Relaxed structures: amorphous Sn49Si30Zn15In6 oxide

A learned potential made each cell by melting and quenching, and DFT then relaxed it at 0 K.

A cell of the glass, with its volume free (In2O64Si11Sn17Zn5), relaxed in r2SCAN+rVV10:
99
Lattice="10.7433 0 0 0 10.7433 0 0 0 10.7433" pbc="T T T"
O 2.669 9.317 0.125
Sn 6.297 3.077 0.248
Si 9.506 3.06 0.357
O 8.088 2.452 0.756
O 4.194 3.595 0.859
O 9.466 8.219 0.877
O 5.232 1.315 1.029
In 10.396 6.268 0.951
O 3.684 6.978 1.178
O 1.766 5.196 1.252
O 7.201 9.304 1.301
O 10.473 2.833 1.667
O 0.78 10.287 1.688
Sn 2.862 10.434 1.778
In 5.582 7.646 1.863
Si 2.44 6.491 2.065
O 4.708 9.57 2.141
Sn 6.263 0.11 2.233
Si 4.388 2.576 2.186
O 6.363 5.825 2.222
O 1.14 7.47 2.201
O 3.104 1.562 2.394
O 6.047 3.058 2.355
O 9.329 6.383 2.719
Zn 8.549 8.247 2.739
Si 10.539 2.978 3.278
O 7.722 0.674 3.387
Zn 0.666 9.112 3.351
O 4.041 3.669 3.48
Sn 5.833 4.664 3.646
O 2.99 6.273 3.61
O 0.877 4.172 3.705
O 6.802 8.107 3.721
O 2.5 9.761 3.686
O 9.193 3.745 3.914
O 5.156 0.833 4.047
O 0.067 1.625 4.097
Sn 10.275 5.6 4.199
O 9.649 9.15 4.151
O 6.675 3.425 4.981
O 5.44 6.156 5.029
Sn 3.651 10.674 5.047
Sn 6.886 1.223 5.125
Zn 3.197 3.325 5.118
Si 2.388 6.382 5.116
O 0.831 6.817 5.059
Si 6.078 7.655 5.094
O 2.529 1.596 5.449
O 8.731 5.809 5.473
O 5.112 8.992 5.479
Si 9.23 9.637 5.646
Sn 8.427 3.775 5.909
O 7.678 10.125 5.868
Sn 0.578 1.706 6.019
O 2.623 5.008 6.003
O 3.187 7.393 6.098
O 8.293 1.878 6.342
O 10.382 10.682 6.252
O 10.455 3.553 6.47
O 6.935 7.691 6.538
O 2.533 9.931 6.496
O 4.613 3.458 6.603
O 5.407 0.651 6.678
O 9.506 8.445 6.748
Si 2.905 8.549 7.218
Sn 8.686 6.711 7.287
Sn 6.056 9.494 7.288
Sn 4.015 5.162 7.549
O 8.399 4.67 7.783
O 1.228 2.104 7.872
O 10.591 6.141 7.929
O 1.479 8.13 7.947
Zn 0.076 9.629 7.858
Sn 4.781 2.116 8.076
O 4.257 8.731 8.133
O 5.682 5.99 8.16
Sn 10.268 4.037 8.501
O 3.448 0.87 8.726
O 2.957 6.444 8.763
Si 1.255 6.586 8.773
O 3.782 3.793 9.001
O 6.866 9.861 8.995
Si 1.909 1.244 9.089
O 6.335 2.297 9.183
O 7.918 7.007 9.173
O 1.092 10.61 9.241
O 1.239 4.837 9.258
O 9.695 9.47 9.45
O 9.96 2.451 9.647
Si 6.446 6.219 9.564
Zn 3.866 7.996 10.051
O 0.801 7.272 10.198
Sn 8.001 8.841 10.241
O 6.671 4.924 10.422
O 5.829 7.496 10.416
O 1.87 2.11 10.468
Sn 2.532 3.954 10.577
O 9.615 4.667 10.663
Sn 0.538 9.273 10.738

A cell of the glass, with its volume free (In2O65Si10Sn18Zn6), relaxed in r2SCAN+rVV10:
101
Lattice="10.8849 0 0 0 10.8849 0 0 0 10.8849" pbc="T T T"
Sn 2.472 8.217 0.064
O 0.972 6.939 0.188
Sn 9.846 1.392 0.405
O 8.078 5.623 0.465
O 4.124 9.283 0.637
O 9.449 10.218 0.593
Sn 0.325 4.969 0.684
O 6.76 9.838 0.701
O 5.915 7.27 0.774
O 4.281 5.066 0.865
O 9.97 3.332 1.179
Si 5.591 8.85 1.232
O 5.436 2.561 1.252
Sn 3.459 3.084 1.544
O 8.539 7.998 1.544
In 10.608 8.136 1.505
O 1.468 9.259 1.516
O 1.704 4.016 1.731
O 10.438 6.085 2.137
O 7.922 1.735 2.167
O 10.46 1.065 2.343
Sn 8.417 6.148 2.381
In 8.347 9.988 2.399
Si 6.305 1.858 2.481
O 2.797 1.388 2.57
Sn 4.813 5.907 2.723
O 5.598 0.442 2.797
O 6.628 5.182 2.796
O 3.184 7.054 2.846
O 5.58 8.56 2.83
Zn 0.798 10.549 2.794
Sn 9.626 2.704 3.157
O 3.8 4.127 3.295
O 10.198 9.31 3.391
O 8.896 4.547 3.563
O 6.11 2.71 3.892
Si 2.915 0.827 4.067
O 8.226 7.2 4.056
Si 2.33 7.063 4.222
Sn 5.795 9.952 4.305
O 7.715 10.231 4.291
Sn 2.169 3.804 4.424
O 1.498 5.706 4.387
O 1.42 8.388 4.444
O 3.793 10.346 4.44
O 0.36 2.898 4.517
O 1.521 0.157 4.605
Sn 7.215 4.226 4.649
O 5.193 5.981 4.719
O 8.656 2.522 4.961
O 3.301 2.076 5.057
Sn 10.347 9.105 5.396
Si 8.65 7.01 5.583
O 3.282 7.41 5.607
Zn 5.229 2.214 5.733
O 5.589 8.535 5.735
O 9.777 0.092 5.822
O 10.276 6.807 5.78
Sn 2.515 9.468 5.823
Si 4.938 7.074 5.876
O 5.914 0.398 5.987
O 7.757 5.728 6.072
Zn 0.461 5.3 6.234
Sn 10.103 2.019 6.29
O 6.228 3.745 6.349
O 8.584 8.503 6.262
O 2.091 4.167 6.392
Zn 7.945 10.55 6.472
O 0.85 9.316 6.919
Zn 2.43 2.487 7.236
O 10.245 3.932 7.2
O 5.246 6.416 7.309
O 0.866 1.357 7.364
O 3.489 9.862 7.439
O 8.428 1.617 7.488
O 4.226 1.89 7.672
Sn 6.648 5.09 7.781
Sn 5.154 10.772 7.792
O 6.977 10.136 8.198
O 8.452 5.333 8.57
Sn 0.559 10.618 8.648
Si 9.747 4.381 8.718
O 9.675 9.823 8.701
Si 8.014 2.117 8.95
O 6.634 3.021 8.964
O 4.06 4.292 9.258
O 9.241 3.034 9.484
Sn 4.779 2.452 9.576
O 0.098 4.907 9.595
O 5.024 0.457 9.726
O 6.037 5.744 9.727
O 7.677 7.836 9.68
O 2.086 9.776 9.715
O 3.586 6.918 9.93
Sn 8.076 9.774 9.902
O 0.475 1.121 10.104
O 8.047 1.025 10.156
Si 4.412 5.581 10.176
Si 7.124 6.69 10.629
Zn 3.299 0.117 10.719
O 3.15 2.081 10.72

A cell of the glass, with its volume free (In2O64Si11Sn17Zn5), relaxed in r2SCAN+rVV10:
99
Lattice="11.0022 0 0 0 11.0022 0 0 0 11.0022" pbc="T T T"
Sn 0.428 8.45 0.016
O 9.583 7.545 0.227
O 4.108 2.296 0.278
O 1.545 1.119 0.529
O 9.8 0.903 0.613
Sn 2.345 2.98 0.713
O 1.821 7.231 0.709
O 2.995 4.896 1.157
Zn 4.638 8.894 1.171
O 8.523 9.646 1.161
O 5.957 10.304 1.319
O 7.074 7.297 1.411
Si 8.497 8.02 1.391
O 6.45 4.272 1.473
O 4.44 6.965 1.702
O 0.562 9.623 1.667
O 1.1 3.314 2.18
O 3.352 9.94 2.166
Sn 9.396 0.129 2.368
O 7.627 0.918 2.626
Sn 6.126 5.886 2.561
Si 6.242 0.105 2.72
Si 1.879 9.564 2.664
Sn 2.893 6.105 2.761
O 9.195 7.733 2.807
O 5.036 1.122 3.14
O 9.643 3.823 3.113
O 10.552 1.351 3.344
Si 0.011 2.912 3.263
O 1.933 8.087 3.387
O 4.549 5.316 3.752
O 1.7 10.821 3.758
O 7.529 5.347 3.91
O 6.374 10.01 3.938
O 9.838 9.961 3.985
Sn 3.584 0.4 4.179
O 1.676 5.615 4.192
Si 9.323 8.441 4.236
Si 8.645 4.279 4.313
O 5.676 7.536 4.633
O 0.687 3.085 4.722
O 10.344 7.523 5.029
O 8.18 2.898 5.129
Si 6.41 8.881 5.093
Zn 0.269 10.83 5.121
Sn 1.288 7.256 5.218
O 8.018 8.451 5.177
O 4.039 9.86 5.3
O 3.228 1.776 5.545
O 9.616 4.844 5.546
In 4.795 6.003 5.786
O 3.168 7.446 6.006
O 1.449 9.267 5.953
Sn 10.55 3.079 6.27
Si 3.038 9.081 6.317
O 5.681 2.107 6.409
O 10.778 1.038 6.537
Zn 9.569 6.46 6.538
Si 4.134 2.591 6.617
O 3.881 4.229 6.675
O 6.324 9.381 6.7
O 6.6 5.047 6.776
Sn 7.264 3.158 6.911
O 0.579 6.459 6.941
O 9.858 9.486 7.048
O 0.777 3.68 7.665
Sn 8.035 9.054 7.75
O 9.113 3.083 7.772
O 5.191 7.085 7.818
O 3.355 9.472 7.835
O 8.445 7.113 7.877
Sn 10.323 0.014 8.195
O 3.689 2.241 8.197
Zn 2.649 4.102 8.404
Si 0.803 6.543 8.531
Sn 5.99 5.482 8.659
Sn 5.024 8.955 8.719
O 8.421 10.855 8.81
O 6.396 3.309 8.859
O 2.291 6.066 8.936
O 0.51 8.012 9.105
O 10.596 5.632 9.194
O 10.927 1.549 9.388
Sn 10.661 3.607 9.358
O 5.389 10.889 9.401
O 6.931 8.764 9.461
Sn 5.049 1.834 9.656
Zn 8.938 6.545 9.676
O 4.466 4.955 9.795
O 7.409 5.475 10.018
O 1.524 3.727 10.108
O 0.171 10.267 10.052
O 4.196 8.178 10.371
In 7.24 10.657 10.621
Sn 3.357 6.349 10.699
Si 0.186 0.74 10.831
O 6.804 1.727 10.806
Sn 7.453 3.623 10.948
O 9.397 3.64 10.851

A cell of the glass, with its volume free (In2O64Si11Sn17Zn5), relaxed in r2SCAN+rVV10:
99
Lattice="10.804 0 0 0 10.804 0 0 0 10.804" pbc="T T T"
In 3.841 7.576 0.041
O 5.314 5.819 0.141
O 5.214 0.768 0.228
Si 10.187 2.168 0.199
O 10.038 0.532 0.302
O 1.761 6.962 0.613
In 6.763 2.173 0.652
Si 1.151 5.467 0.9
Si 6.797 5.729 0.876
Si 3.817 1.16 1.028
O 2.318 4.459 1.252
O 4.327 2.638 1.534
O 10.658 2.707 1.625
O 7.094 7.067 1.733
O 6.811 4.314 1.781
O 10.55 8.49 1.768
Sn 8.373 8.573 1.816
O 4.181 8.155 1.941
O 0.045 5.635 2.146
O 3.522 0.184 2.23
O 7.083 9.946 2.475
Zn 4.977 9.829 2.604
Sn 3.43 3.895 2.775
O 7.399 2.13 2.852
O 4.648 5.377 2.933
Sn 10.598 3.87 3.182
Si 7.325 3.76 3.267
Sn 0.314 7.463 3.448
O 8.758 4.438 3.496
O 2.043 6.661 3.509
O 9.028 7.73 3.54
Sn 3.919 7.086 3.567
O 1.694 3.811 3.835
O 9.389 10.693 3.899
O 0.906 1.083 4.035
Sn 7.493 0.354 4.084
O 5.495 0.553 4.205
O 4.87 8.726 4.323
O 3.68 2.632 4.449
O 0.693 9.162 4.421
O 6.422 4.013 4.578
Si 0.047 10.632 4.596
Si 4.497 1.397 5.139
O 10.516 3.301 5.193
O 10.546 6.464 5.176
Sn 1.738 2.308 5.309
O 7.232 9.36 5.348
O 4.059 6.392 5.442
Sn 8.617 7.367 5.422
O 6.585 6.989 5.5
Si 5.841 8.487 5.588
O 3.211 0.616 5.788
O 7.819 1.093 6.006
O 0.071 0.016 6.263
O 5.345 2.06 6.332
Sn 6.335 5.042 6.309
O 8.424 5.559 6.285
Sn 10.321 4.867 6.394
O 9.429 8.591 6.708
O 2.215 8.344 6.86
Zn 3.533 9.858 6.888
Si 6.784 1.888 7.019
O 5.076 8.684 6.971
Sn 3.055 6.481 7.081
Zn 8.225 10.174 7.105
O 1.323 2.603 7.235
O 4.546 4.713 7.214
O 7.324 3.407 7.314
O 1.364 5.333 7.301
Sn 0.439 9.114 7.375
Zn 0.12 1.255 8.027
O 9.881 4.181 8.217
O 6.661 5.744 8.319
O 6.636 1.059 8.353
O 7.301 9.26 8.504
O 1.413 10.612 8.514
O 9.499 10.789 8.611
O 3.967 10.504 8.762
Sn 1.27 3.963 8.908
Zn 6.624 7.553 8.907
O 0.2 7.897 8.912
O 3.643 6.522 8.984
Sn 8.06 4.258 9.159
Sn 4.766 4.73 9.258
O 3.126 3.681 9.443
Sn 5.911 10.372 9.48
Si 2.593 10.637 9.63
O 0.383 2.341 9.731
O 6.261 3.477 9.848
Si 8.974 10.534 10.136
O 5.545 8.554 10.223
O 0.399 5.047 10.349
O 2.322 9.274 10.513
O 7.537 0.242 10.648
O 8.713 2.8 10.568
O 8.022 5.646 10.601
O 2.657 1.072 10.665
Sn 0.504 8.393 10.745
O 9.082 8.965 10.681

A cell of the glass, with its volume free (In2O65Si10Sn18Zn6), relaxed in r2SCAN+rVV10:
101
Lattice="11.0024 0 0 0 11.0024 0 0 0 11.0024" pbc="T T T"
O 0.2 10.137 0.02
O 2.879 8.823 0.193
O 5.237 5.855 0.346
O 4.378 2.906 0.435
O 1.444 3.267 0.368
Sn 6.119 4.053 0.434
O 8.348 10.823 0.47
O 10.216 1.758 0.645
O 7.408 2.545 0.941
O 10.061 4.41 0.957
Si 0.058 3.069 1.126
Sn 4.316 1.022 1.298
Zn 6.676 10.133 1.271
O 6.624 8.225 1.356
Sn 10.053 10.816 1.535
Si 2.658 9.083 1.748
Zn 4.956 7.087 1.764
O 3.036 10.599 2.228
O 9.691 8.876 2.257
O 5.892 0.529 2.405
O 1.222 8.798 2.379
O 10.935 6.515 2.534
O 6.196 4.187 2.585
Zn 8.032 7.887 2.579
O 3.609 8.103 2.661
O 0.192 3.217 2.759
O 8.303 5.81 2.825
O 0.412 0.408 2.939
Zn 7.28 1.787 2.872
O 3.421 1.991 2.89
Si 10.941 8.049 2.976
O 8.892 0.724 3.06
Sn 10.08 4.872 3.214
Si 6.873 5.357 3.474
O 5.909 6.676 3.45
Zn 4.666 3.26 3.613
Sn 2.174 0.787 3.807
O 3.542 4.635 3.994
O 9.02 3.268 4.177
Sn 10.234 1.532 4.311
O 6.192 2.47 4.53
O 7.924 8.304 4.545
O 10.904 8.373 4.568
Sn 3.211 8.339 4.716
O 2.164 6.718 4.756
O 5.029 9.121 4.943
O 1.034 1.785 5.129
O 7.066 5.326 5.113
O 10.446 5.473 5.056
O 2.471 10.216 5.071
Si 3.177 5.516 5.223
Sn 6.224 7.542 5.281
Sn 9.425 8.963 5.705
O 9.786 10.947 5.687
O 4.511 6.345 5.849
Si 5.822 1.716 5.919
O 4.295 1.154 5.968
In 8.081 3.798 6.02
O 6.979 0.653 6.166
O 2.55 4.759 6.52
Si 10.309 5.94 6.557
O 9.412 2.297 6.733
O 9.38 7.258 6.838
Sn 3.657 10.418 6.762
O 3.351 8.426 6.863
O 6.134 3.004 6.996
O 6.269 7.804 7.245
Sn 8.604 0.514 7.306
O 9.574 4.698 7.348
O 8.228 9.551 7.268
O 0.652 6.339 7.354
Si 1.867 5.387 7.86
Sn 4.517 6.964 7.928
O 10.756 9.444 8.126
O 5.029 10.541 8.199
Sn 10.612 3.007 8.28
O 5.584 5.283 8.28
Si 5.477 3.683 8.395
O 2.438 10.376 8.464
O 3.96 3.116 8.554
Sn 6.667 9.402 8.574
O 1.208 4.183 8.736
O 1.188 1.745 8.803
O 2.893 6.221 8.754
In 9.731 7.9 8.948
O 7.365 0.43 8.96
O 9.805 1.061 8.951
Sn 0.58 10.851 9.251
O 5.047 8.271 9.469
O 6.472 3.197 9.583
O 9.292 3.497 9.739
O 7.841 8.266 9.704
O 10.061 6.145 9.902
Sn 3.839 9.978 9.894
Sn 2.699 2.66 9.987
Sn 8.276 1.561 10.438
Si 9.275 4.948 10.593
O 2.937 0.781 10.708
Zn 6.71 7.056 10.706
O 7.759 5.32 10.977
O 5.293 10.713 11.001

A cell of the glass, with its volume free (In2O64Si11Sn17Zn5), relaxed in r2SCAN+rVV10:
99
Lattice="10.8134 0 0 0 10.8134 0 0 0 10.8134" pbc="T T T"
O 10.475 3.176 0.182
O 4.773 4.703 0.221
O 5.503 7.437 0.19
O 3.892 9.931 0.204
O 8.972 10.651 0.499
O 7.163 3.742 0.921
Si 10.345 4.625 0.93
O 0.855 5.514 0.875
Sn 9.013 8.743 0.888
O 2.541 7.417 1.008
O 10.81 8.018 1.012
Sn 0.414 1.645 1.27
Sn 4.256 6.346 1.345
O 6.862 1.192 1.446
Sn 5.54 2.845 1.479
Sn 7.826 5.419 1.567
Si 1.08 6.966 1.556
O 3.664 2.412 1.701
O 0.902 10.575 1.655
Zn 3.253 9.27 1.832
O 8.15 7.342 1.994
O 1.242 3.176 2.247
O 6.878 9.598 2.155
O 9.555 1.785 2.271
O 9.557 4.779 2.328
O 3.289 4.986 2.461
Si 2.787 3.456 2.598
O 6.067 5.826 2.626
O 4.3 7.84 2.831
Si 6.774 0.247 2.861
O 1.071 6.876 3.243
In 6.402 7.945 3.206
Si 0.728 10.114 3.216
O 5.328 0.619 3.492
O 10.209 9.169 3.465
O 2.172 9.423 3.482
O 5.623 3.354 3.567
O 7.891 0.393 3.982
O 0.52 0.684 4.088
Sn 9.389 1.685 4.216
O 2.967 2.93 4.155
O 8.939 6.176 4.523
Sn 10.379 7.447 4.538
In 2.869 7.692 4.513
Sn 5.56 5.179 4.633
O 8.073 3.08 4.866
Sn 4.877 1.948 4.978
O 10.674 3.097 5.03
O 6.039 7.197 5.033
O 3.611 5.822 5.071
Sn 1.571 2.049 5.314
O 3.267 0.853 5.556
Sn 9.157 4.537 5.736
O 0.773 8.257 5.868
O 4.823 3.737 6.006
O 3.718 8.807 6.025
O 7.047 5.055 6.126
O 9.236 1.007 6.287
O 10.608 5.609 6.579
O 0.992 0.577 6.681
O 5.893 1.345 6.668
Zn 7.604 2.1 6.653
Zn 5.315 7.988 6.719
O 2.03 3.329 6.818
Sn 3.418 4.873 6.887
Sn 2.979 10.345 7.084
O 8.985 8.108 7.245
Si 10.347 0.743 7.435
O 8.576 3.625 7.529
O 5.054 6.08 7.486
O 2.142 6.143 7.607
Si 6.505 5.314 7.657
Sn 0.081 8.614 7.794
Si 0.626 5.747 7.988
O 6.484 8.377 8.252
O 4.582 10.003 8.298
O 3.095 1.179 8.385
O 10.617 2.036 8.406
O 7.673 6.121 8.419
O 10.042 10.305 8.376
Si 7.984 7.73 8.457
O 1.842 9.401 8.454
Zn 5.238 1.074 8.558
O 6.108 4.085 8.651
Sn 1.773 2.673 8.765
O 3.458 3.964 8.859
O 0.489 4.378 8.89
O 0.082 6.977 8.88
Sn 9.328 3.453 9.329
Si 4.871 3.818 9.671
O 8.143 1.934 9.87
Sn 5.37 9.082 9.892
Zn 2.509 10.697 9.949
O 8.409 8.156 9.95
O 6.592 10.677 9.985
O 5.141 2.307 10.198
O 1.599 1.53 10.462
O 9.142 5.155 10.655
Si 7.691 0.723 10.81
